Relaxed surfaces of Mg2Cd3Se5 (I-4m2)

Miller indices refer to the conventional cell with roughly a = 4.3 Å, c = 30.7 Å. A slab's termination, or an adsorbate's site, needn't be the most stable one. Unless it was free, the lattice is the bulk crystal's, which may come from another functional.

A (1 1 10) slab with H added as an adsorbate (12 Cd, 1 H, 8 Mg and 20 Se atoms), relaxed in RPBE with the first 20 atoms held:
41
Lattice="6.2009 0 0 0 21.8798 0 0 0 21.1023" pbc="T T F"
Se 4.741 6.469 5.82
Se 4.755 15.18 5.795
Se 4.694 19.66 5.766
Se 4.626 2.22 5.916
Se 4.633 10.937 5.929
Cd 5.899 0.003 6.537
Cd 5.927 17.439 6.493
Mg 5.911 4.323 6.584
Cd 5.9 8.721 6.552
Mg 5.923 13.04 6.587
Cd 3.229 6.501 8.018
Cd 3.241 15.222 7.994
Cd 3.243 19.664 8.012
Mg 3.208 2.144 8.082
Mg 3.213 10.863 8.093
Se 1.664 4.278 8.247
Se 1.67 0.004 8.327
Se 1.672 8.725 8.345
Se 1.674 12.998 8.254
Se 1.689 17.445 8.283
Se 4.754 2.079 10.257
Se 4.786 10.762 10.297
Se 4.725 6.493 10.374
Se 4.791 15.266 10.383
Se 4.739 19.705 10.37
Mg 0.095 8.587 10.49
Cd 0.101 13.038 10.495
Mg 0.099 21.831 10.5
Cd 0.128 4.274 10.578
Cd 0.166 17.503 10.587
Mg 2.778 6.368 12.037
Mg 2.796 19.761 12.047
Cd 2.797 2.079 12.055
Cd 2.865 10.392 12.07
Cd 3.054 15.702 12.357
Se 1.981 13.007 12.586
Se 1.463 21.806 12.704
Se 1.582 4.285 12.821
Se 1.388 8.401 12.756
Se 1.515 17.715 12.917
H 1.019 12.9 13.713

A (1 1 10) slab with H added as an adsorbate (12 Cd, 1 H, 8 Mg and 20 Se atoms, net moment 0.3 μB), relaxed in RPBE with the first 20 atoms held:
41
Lattice="6.2009 0 0 0 21.8798 0 0 0 21.1023" pbc="T T F"
Se 4.741 6.469 5.82
Se 4.755 15.18 5.795
Se 4.694 19.66 5.766
Se 4.626 2.22 5.916
Se 4.633 10.937 5.929
Cd 5.899 0.003 6.537
Cd 5.927 17.439 6.493
Mg 5.911 4.323 6.584
Cd 5.9 8.721 6.552
Mg 5.923 13.04 6.587
Cd 3.229 6.501 8.018
Cd 3.241 15.222 7.994
Cd 3.243 19.664 8.012
Mg 3.208 2.144 8.082
Mg 3.213 10.863 8.093
Se 1.664 4.278 8.247
Se 1.67 0.004 8.327
Se 1.672 8.725 8.345
Se 1.674 12.998 8.254
Se 1.689 17.445 8.283
Se 4.755 2.093 10.255
Se 4.791 10.777 10.291
Se 4.727 6.51 10.373
Se 4.781 15.279 10.392
Se 4.741 19.714 10.369
Mg 0.097 8.603 10.492
Cd 0.099 13.062 10.496
Mg 0.098 21.843 10.5
Cd 0.126 4.291 10.578
Cd 0.172 17.509 10.59
Cd 2.792 2.112 12.047
Mg 2.78 6.4 12.036
Mg 2.794 19.787 12.042
Cd 2.856 10.441 12.053
Cd 3.105 15.75 12.426
Se 1.977 13.033 12.585
Se 1.466 21.836 12.7
Se 1.581 4.318 12.82
Se 1.4 8.441 12.754
Se 1.511 17.746 12.919
H 1.015 12.876 13.708

A (1 1 10) slab with H added as an adsorbate (12 Cd, 1 H, 8 Mg and 20 Se atoms, net moment 0.3 μB), relaxed in RPBE with the first 20 atoms held:
41
Lattice="6.2009 0 0 0 21.8798 0 0 0 21.1023" pbc="T T F"
Se 4.741 6.469 5.82
Se 4.755 15.18 5.795
Se 4.694 19.66 5.766
Se 4.626 2.22 5.916
Se 4.633 10.937 5.929
Cd 5.899 0.003 6.537
Cd 5.927 17.439 6.493
Mg 5.911 4.323 6.584
Cd 5.9 8.721 6.552
Mg 5.923 13.04 6.587
Cd 3.229 6.501 8.018
Cd 3.241 15.222 7.994
Cd 3.243 19.664 8.012
Mg 3.208 2.144 8.082
Mg 3.213 10.863 8.093
Se 1.664 4.278 8.247
Se 1.67 0.004 8.327
Se 1.672 8.725 8.345
Se 1.674 12.998 8.254
Se 1.689 17.445 8.283
Se 4.755 2.107 10.255
Se 4.739 6.52 10.347
Se 4.728 10.815 10.301
Se 4.795 19.713 10.346
Se 4.726 15.248 10.39
Mg 0.061 8.671 10.5
Cd 0.101 17.397 10.524
Mg 0.096 21.87 10.488
Cd 0.126 4.329 10.575
Cd 0.219 13.091 10.567
Mg 2.819 19.868 11.943
Cd 2.792 2.15 12.043
Mg 2.785 6.455 12.002
Cd 2.731 10.665 12.103
H 2.748 16.824 12.096
Se 1.432 8.48 12.69
Se 1.704 17.665 12.736
Se 1.469 21.852 12.689
Se 1.595 4.345 12.804
Cd 3.979 13.908 12.759
Se 1.48 12.87 12.921

A (1 1 10) slab (12 Cd, 8 Mg and 20 Se atoms), relaxed in RPBE with the first 20 atoms held:
40
Lattice="6.2009 0 0 0 21.8798 0 0 0 21.1023" pbc="T T F"
Se 4.741 6.469 5.82
Se 4.755 15.18 5.795
Se 4.694 19.66 5.766
Se 4.626 2.22 5.916
Se 4.633 10.937 5.929
Cd 5.899 0.003 6.537
Cd 5.927 17.439 6.493
Mg 5.911 4.323 6.584
Cd 5.9 8.721 6.552
Mg 5.923 13.04 6.587
Cd 3.229 6.501 8.018
Cd 3.241 15.222 7.994
Cd 3.243 19.664 8.012
Mg 3.208 2.144 8.082
Mg 3.213 10.863 8.093
Se 1.664 4.278 8.247
Se 1.67 0.004 8.327
Se 1.672 8.725 8.345
Se 1.674 12.998 8.254
Se 1.689 17.445 8.283
Se 4.772 2.076 10.26
Se 4.769 10.795 10.276
Se 4.79 15.231 10.319
Se 4.775 19.682 10.349
Se 4.764 6.523 10.356
Mg 0.108 8.655 10.522
Mg 0.113 21.818 10.51
Cd 0.129 4.299 10.585
Cd 0.145 13.012 10.593
Cd 0.139 17.455 10.609
Mg 2.812 6.474 12.021
Mg 2.822 19.636 12.014
Cd 2.799 2.074 12.054
Cd 2.799 10.792 12.069
Cd 2.827 15.237 12.105
Se 1.526 8.577 12.689
Se 1.532 21.74 12.675
Se 1.641 4.328 12.784
Se 1.595 13.017 12.839
Se 1.655 17.495 12.806
